Relaxed structures: Pnma Co2Si(001) on Immm Rb2PtS2(001)

3 cells of Co2Si(001) on 2 of Rb2PtS2(001), with [010] along [100]; the film is strained by +0.9% and −0.5% in the plane and +0.1% along its normal. The learned potential PET-MAD placed the film on the substrate, for up to three pairs of terminations. DFT then relaxed up to 6 Å on each side of the interface, with the rest of the substrate held and the rest of the film rigid, and the same atoms of each slab alone.

The interface (48 Co, 10 Pt, 20 Rb, 20 S and 24 Si atoms), relaxed in r2SCAN+rVV10:
122
Lattice="3.6415 0 0 0 14.5245 0 0 0 51.84" pbc="T T F"
Rb 1.82 3.635 6.685
Rb 1.82 10.897 6.685
Pt 1.814 0.001 8.348
S 3.637 1.522 8.347
S 3.634 5.741 8.347
Pt 1.814 7.263 8.348
S 3.637 8.785 8.347
S 3.634 13.003 8.347
Rb 1.814 3.631 10.303
Rb 1.814 10.893 10.303
Rb 0.001 -0.001 11.382
Rb 0.001 7.261 11.382
S 1.821 2.104 13.282
Pt 0 3.631 13.282
S 1.821 5.158 13.282
S 1.821 9.367 13.282
Pt 0 10.893 13.282
S 1.821 12.42 13.282
Rb 0 0 15.159
Rb 0 7.262 15.159
Rb 1.821 3.631 16.3
Rb 1.821 10.893 16.3
Pt 1.821 0 18.177
S 0 1.527 18.177
S 0 5.736 18.177
Pt 1.821 7.262 18.177
S 0 8.789 18.177
S 0 12.998 18.177
Rb 1.821 3.631 20.055
Rb 1.821 10.893 20.055
Rb 0 0 21.196
Rb 0 7.262 21.196
S 1.821 2.104 23.073
Pt 0 3.631 23.073
S 1.821 5.158 23.073
S 1.821 9.367 23.073
Pt 0 10.893 23.073
S 1.821 12.42 23.073
Rb 0.006 -0.001 24.944
Rb 0.006 7.266 24.957
Rb 1.851 3.638 26.095
Rb 1.85 10.893 26.095
S 0.034 13.022 27.94
Pt 1.854 0.001 27.954
S 0.034 1.503 27.959
S 0.034 5.769 27.983
Pt 1.855 7.273 27.979
S 0.034 8.778 27.964
Rb 1.862 3.617 29.754
Rb 1.861 10.93 29.791
Co 0.056 1.232 32.468
Co 0.056 6.093 32.461
Si 0.056 8.437 32.638
Co 0.056 10.899 32.556
Si 0.056 13.253 32.646
Si 0.055 3.582 32.702
Co 1.876 4.806 33.449
Co 1.877 14.477 33.441
Co 1.877 9.642 33.452
Co 1.877 7.268 33.741
Co 1.877 2.419 33.751
Co 1.877 12.108 33.756
Si 0.056 1.254 34.67
Si 0.056 6.1 34.666
Si 0.056 10.959 34.729
Co 0.056 3.765 34.97
Co 0.056 8.607 34.952
Co 0.056 13.451 34.959
Co 1.877 0.567 35.826
Co 1.877 5.41 35.831
Co 1.877 10.24 35.837
Si 1.877 3.108 36.095
Si 1.877 7.943 36.085
Si 1.877 12.793 36.09
Co 0.056 1.968 36.911
Co 0.056 6.81 36.91
Co 0.056 11.657 36.925
Co 0.057 4.387 37.349
Co 0.057 9.227 37.346
Co 0.057 14.072 37.346
Si 1.878 0.714 38.13
Si 1.878 5.556 38.13
Si 1.878 10.398 38.13
Co 1.877 3.003 38.411
Co 1.877 7.845 38.411
Co 1.877 12.686 38.411
Co 0.056 1.338 39.321
Co 0.056 6.179 39.321
Co 0.056 11.021 39.321
Si 0.056 3.624 39.599
Si 0.056 8.466 39.599
Si 0.056 13.308 39.599
Co 1.877 4.775 40.369
Co 1.877 9.617 40.369
Co 1.877 14.458 40.369
Co 1.876 2.352 40.802
Co 1.876 7.193 40.802
Co 1.876 12.035 40.802
Si 0.056 1.233 41.617
Si 0.056 6.074 41.617
Si 0.056 10.916 41.617
Co 0.055 3.778 41.896
Co 0.055 8.62 41.896
Co 0.055 13.461 41.896
Co 1.876 0.583 42.74
Co 1.876 5.424 42.74
Co 1.876 10.266 42.74
Si 1.877 3.084 43.002
Si 1.877 7.926 43.002
Si 1.877 12.768 43.002
Co 0.054 1.957 43.912
Co 0.054 6.799 43.912
Co 0.054 11.64 43.912
Co 0.056 4.409 44.268
Co 0.056 9.25 44.268
Co 0.056 14.092 44.268
Si 1.876 0.83 45.029
Si 1.876 5.672 45.029
Si 1.876 10.513 45.029
Co 1.878 3.172 45.187
Co 1.878 8.014 45.187
Co 1.878 12.855 45.187

The strained slab of Pnma Co2Si(001) alone (48 Co and 24 Si atoms), relaxed in r2SCAN+rVV10:
72
Lattice="3.6415 0 0 0 14.5245 0 0 0 25.92" pbc="T T F"
Co 0.059 1.265 6.582
Co 0.059 6.107 6.582
Co 0.06 10.948 6.582
Si 0.059 3.615 6.749
Si 0.06 8.457 6.749
Si 0.059 13.298 6.75
Co 1.88 4.82 7.551
Co 1.88 9.662 7.551
Co 1.88 14.503 7.551
Co 1.88 2.448 7.847
Co 1.88 7.289 7.847
Co 1.88 12.131 7.847
Si 0.06 1.28 8.776
Si 0.06 6.122 8.776
Si 0.06 10.963 8.776
Co 0.06 3.787 9.056
Co 0.06 8.628 9.056
Co 0.06 13.47 9.056
Co 1.88 0.585 9.927
Co 1.88 5.427 9.927
Co 1.88 10.268 9.927
Si 1.88 3.127 10.186
Si 1.88 7.969 10.186
Si 1.88 12.81 10.186
Co 0.06 1.989 11.009
Co 0.06 6.83 11.009
Co 0.06 11.672 11.009
Co 0.06 4.407 11.442
Co 0.06 9.248 11.442
Co 0.06 14.09 11.442
Si 1.881 0.735 12.225
Si 1.881 5.577 12.225
Si 1.881 10.419 12.225
Co 1.88 3.024 12.506
Co 1.88 7.866 12.506
Co 1.88 12.707 12.506
Co 0.059 1.359 13.416
Co 0.059 6.2 13.416
Co 0.059 11.042 13.416
Si 0.059 3.646 13.694
Si 0.059 8.487 13.694
Si 0.059 13.329 13.694
Co 1.88 4.796 14.464
Co 1.88 9.638 14.464
Co 1.88 14.479 14.464
Co 1.879 2.373 14.897
Co 1.879 7.214 14.897
Co 1.879 12.056 14.897
Si 0.059 1.254 15.712
Si 0.059 6.095 15.712
Si 0.059 10.937 15.712
Co 0.058 3.799 15.991
Co 0.058 8.641 15.991
Co 0.058 13.482 15.991
Co 1.879 0.604 16.835
Co 1.879 5.445 16.835
Co 1.879 10.287 16.835
Si 1.88 3.106 17.097
Si 1.88 7.947 17.097
Si 1.88 12.789 17.097
Co 0.058 1.978 18.007
Co 0.058 6.82 18.007
Co 0.058 11.661 18.007
Co 0.059 4.43 18.363
Co 0.059 9.271 18.363
Co 0.059 14.113 18.363
Si 1.879 0.851 19.124
Si 1.879 5.693 19.124
Si 1.879 10.534 19.124
Co 1.881 3.193 19.282
Co 1.881 8.035 19.282
Co 1.881 12.876 19.282
